Relaxed crystal structures

CsCaP3O9 (Pnma), relaxed in r2SCAN+rVV10:
{"group": "Pnma", "cell": {"a": 9.801, "b": 7.564, "c": 12.684}, "sites": [["Cs", "4c", 0.1109, 0.25, 0.0856], ["Ca", "4c", 0.4858, 0.25, 0.7204], ["P", "4c", 0.2078, 0.25, 0.541], ["P", "8d", 0.2495, 0.0526, 0.3517], ["O", "4c", 0.1055, 0.25, 0.6261], ["O", "4c", 0.2918, 0.25, 0.3158], ["O", "4c", 0.3567, 0.25, 0.5652], ["O", "8d", 0.1208, 0.0455, 0.8692], ["O", "8d", 0.1475, 0.5173, 0.276], ["O", "8d", 0.175, 0.0859, 0.463]]}

CaBePCl (P-3m1), relaxed in r2SCAN+rVV10:
{"group": "P-3m1", "cell": {"a": 3.813, "c": 12.603}, "sites": [["Ca", "2c", 0, 0, 0.24], ["Be", "2d", "1/3", "2/3", 0.5634], ["P", "2d", "1/3", "2/3", 0.3874], ["Cl", "2d", "1/3", "2/3", 0.8812]]}

CaCl2 (P-3m1), relaxed in r2SCAN+rVV10:
{"group": "P-3m1", "cell": {"a": 4.073, "c": 5.758}, "sites": [["Ca", "1a", 0, 0, 0], ["Cl", "2d", "1/3", "2/3", 0.2438]]}

CaBePCl (P-3m1), relaxed in r2SCAN:
{"group": "P-3m1", "cell": {"a": 3.828, "c": 12.894}, "sites": [["Ca", "2c", 0, 0, 0.2455], ["Be", "2d", "1/3", "2/3", 0.5618], ["P", "2d", "1/3", "2/3", 0.3899], ["Cl", "2d", "1/3", "2/3", 0.873]]}

Ca3Si8P8Cl6 (P312), relaxed in r2SCAN+rVV10:
{"group": "P312", "cell": {"a": 7.027, "c": 14.197}, "sites": [["Ca", "1a", 0, 0, 0], ["Ca", "1c", "1/3", "2/3", 0], ["Ca", "1e", "2/3", "1/3", 0], ["Cl", "6l", 0.3325, 0, 0.0993], ["P", "2g", 0, 0, 0.3453], ["P", "6l", 0.501, 0.0001, 0.3466], ["Si", "2h", "1/3", "2/3", 0.4168], ["Si", "6l", 0.8332, 0.6674, 0.4167]]}

Ca3Si8P8Cl6 (C2), relaxed in r2SCAN+rVV10:
{"group": "C2", "cell": {"a": 7.027, "b": 12.168, "c": 14.242, "beta": 94.68}, "sites": [["Ca", "2a", 0, 0, 0], ["Ca", "2a", 0, 0.3326, 0], ["Ca", "2a", 0, 0.6674, 0], ["Cl", "4c", 0.683, 0, 0.0976], ["Cl", "4c", 0.6832, 0.3333, 0.1003], ["Cl", "4c", 0.6832, 0.6668, 0.1003], ["P", "4c", 0.7248, 0, 0.3477], ["P", "4c", 0.2245, -0.0002, 0.3461], ["P", "4c", 0.9741, 0.2498, 0.3455], ["P", "4c", 0.4748, 0.2497, 0.3455], ["Si", "4c", 0.7363, 0.167, 0.4171], ["Si", "4c", 0.2361, 0.1668, 0.4162], ["Si", "4c", 0.986, 0.4161, 0.4168], ["Si", "4c", 0.4865, 0.416, 0.4168]]}

CaSi2P2F2 (P3m1), relaxed in r2SCAN+rVV10:
{"group": "P3m1", "cell": {"a": 3.549, "c": 11.464}, "sites": [["Ca", "1a", 0, 0, 0], ["F", "1b", "1/3", "2/3", 0.082], ["F", "1c", "2/3", "1/3", 0.9178], ["P", "1a", 0, 0, 0.3141], ["P", "1a", 0, 0, 0.6916], ["Si", "1b", "1/3", "2/3", 0.3998], ["Si", "1b", "1/3", "2/3", 0.6059]]}

CaSi5P5F2 (R3m), relaxed in r2SCAN+rVV10:
{"group": "R3m", "cell": {"a": 3.544, "c": 136.126}, "sites": [["Ca", "3a", 0, 0, 0], ["Ca", "3a", 0, 0, 0.6917], ["F", "3a", 0, 0, 0.6734], ["F", "3a", 0, 0, 0.0183], ["F", "3a", 0, 0, 0.3653], ["F", "3a", 0, 0, 0.3264], ["P", "3a", 0, 0, 0.7178], ["P", "3a", 0, 0, 0.7497], ["P", "3a", 0, 0, 0.4404], ["P", "3a", 0, 0, 0.4723], ["P", "3a", 0, 0, 0.8297], ["P", "3a", 0, 0, 0.8616], ["P", "3a", 0, 0, 0.5523], ["P", "3a", 0, 0, 0.5842], ["P", "3a", 0, 0, 0.9416], ["P", "3a", 0, 0, 0.9735], ["Si", "3a", 0, 0, 0.0584], ["Si", "3a", 0, 0, 0.0757], ["Si", "3a", 0, 0, 0.1143], ["Si", "3a", 0, 0, 0.1317], ["Si", "3a", 0, 0, 0.1703], ["Si", "3a", 0, 0, 0.1877], ["Si", "3a", 0, 0, 0.2263], ["Si", "3a", 0, 0, 0.2436], ["Si", "3a", 0, 0, 0.2822], ["Si", "3a", 0, 0, 0.2996]]}

CaSi5P5F2 (P-3m1), relaxed in r2SCAN+rVV10:
{"group": "P-3m1", "cell": {"a": 3.549, "c": 90.189}, "sites": [["Ca", "2d", "1/3", "2/3", 0.0189], ["Ca", "2c", 0, 0, 0.0567], ["F", "2d", "2/3", "1/3", 0.0088], ["F", "2c", 0, 0, 0.0291], ["F", "2d", "1/3", "2/3", 0.0466], ["F", "2d", "2/3", "1/3", 0.0672], ["P", "2c", 0, 0, 0.096], ["P", "2c", 0, 0, 0.144], ["P", "2d", "2/3", "1/3", 0.1806], ["P", "2d", "2/3", "1/3", 0.2287], ["P", "2d", "1/3", "2/3", 0.265], ["P", "2d", "1/3", "2/3", 0.313], ["P", "2d", "2/3", "1/3", 0.3493], ["P", "2d", "2/3", "1/3", 0.3974], ["P", "2d", "1/3", "2/3", 0.4338], ["P", "2d", "1/3", "2/3", 0.4818], ["Si", "2d", "1/3", "2/3", 0.1068], ["Si", "2d", "1/3", "2/3", 0.133], ["Si", "2c", 0, 0, 0.1915], ["Si", "2c", 0, 0, 0.2177], ["Si", "2c", 0, 0, 0.2759], ["Si", "2c", 0, 0, 0.3021], ["Si", "2c", 0, 0, 0.3603], ["Si", "2c", 0, 0, 0.3865], ["Si", "2c", 0, 0, 0.4447], ["Si", "2c", 0, 0, 0.4709]]}
